Relaxed surfaces of Zn4Se3Te (P3m1)

Miller indices refer to the conventional cell with roughly a = 4.1 Å, c = 13.4 Å. A slab's termination, or an adsorbate's site, needn't be the most stable one. Unless it was free, the lattice is the bulk crystal's, which may come from another functional.

A (11-20) slab (18 Se, 6 Te and 24 Zn atoms), relaxed in r2SCAN+rVV10:
48
Lattice="7.0333 0 0 0 13.3525 0 0 0 24.4116" pbc="T T F"
Te 4.847 12.276 6.625
Se 2.285 2.408 7.069
Se 4.766 5.65 7.091
Se 2.28 8.877 7.107
Zn 2.765 0.12 7.461
Zn 4.339 9.956 7.631
Zn 4.32 3.425 7.731
Zn 2.725 6.65 7.755
Zn 5.781 13.203 8.883
Zn 1.19 3.104 9.121
Zn 5.833 6.402 9.128
Zn 1.195 9.619 9.137
Te 1.171 12.267 9.075
Se 5.867 2.305 9.199
Se 1.142 5.58 9.236
Se 5.861 8.874 9.197
Te 4.698 12.262 11.086
Se 2.339 2.339 11.183
Zn 4.688 3.115 11.226
Se 4.674 5.58 11.168
Se 2.335 8.835 11.195
Zn 4.676 9.63 11.226
Zn 2.305 13.248 11.212
Zn 2.328 6.372 11.251
Se 5.856 2.339 13.229
Zn 1.172 3.115 13.185
Se 1.157 5.58 13.243
Zn 5.845 6.372 13.161
Se 5.852 8.835 13.217
Zn 1.159 9.63 13.186
Zn 5.821 13.248 13.199
Te 1.182 12.262 13.326
Se 2.35 2.305 15.212
Se 4.658 5.58 15.175
Se 2.344 8.874 15.214
Zn 4.707 3.104 15.291
Zn 2.317 6.402 15.284
Zn 4.712 9.619 15.274
Te 4.687 12.267 15.336
Zn 2.264 13.203 15.529
Zn 0.803 3.425 16.681
Zn 6.241 6.65 16.656
Zn 0.823 9.956 16.78
Zn 6.282 0.12 16.95
Se 5.802 2.408 17.342
Se 1.249 5.65 17.321
Se 5.797 8.877 17.305
Te 1.33 12.276 17.786

A (10-10) slab (9 Se, 3 Te and 12 Zn atoms), relaxed in r2SCAN+rVV10 with the first 8 atoms held:
24
Lattice="4.0607 0 0 0 13.3525 0 0 0 22.4655" pbc="T T F"
Se 0 2.409 10.647
Zn 0 6.425 10.647
Se 0 8.876 10.647
Zn 0 13.327 10.647
Zn 2.03 3.19 11.819
Se 2.03 5.642 11.819
Zn 2.03 9.66 11.819
Te 2.03 12.29 11.819
Se 2.03 2.616 7.028
Se 2.03 9.016 7.062
Zn 2.03 0.371 7.575
Zn 2.03 6.815 7.782
Te 0 12.322 8.172
Zn 0 3.126 8.273
Se 0 5.639 8.329
Zn 0 9.611 8.274
Se 2.03 2.322 14.132
Zn 2.03 6.381 14.186
Se 2.03 8.913 14.158
Zn 2.03 13.126 14.318
Zn 0 3.53 14.666
Zn 0 10.107 14.768
Se 0 5.744 15.376
Te 0 12.416 15.77
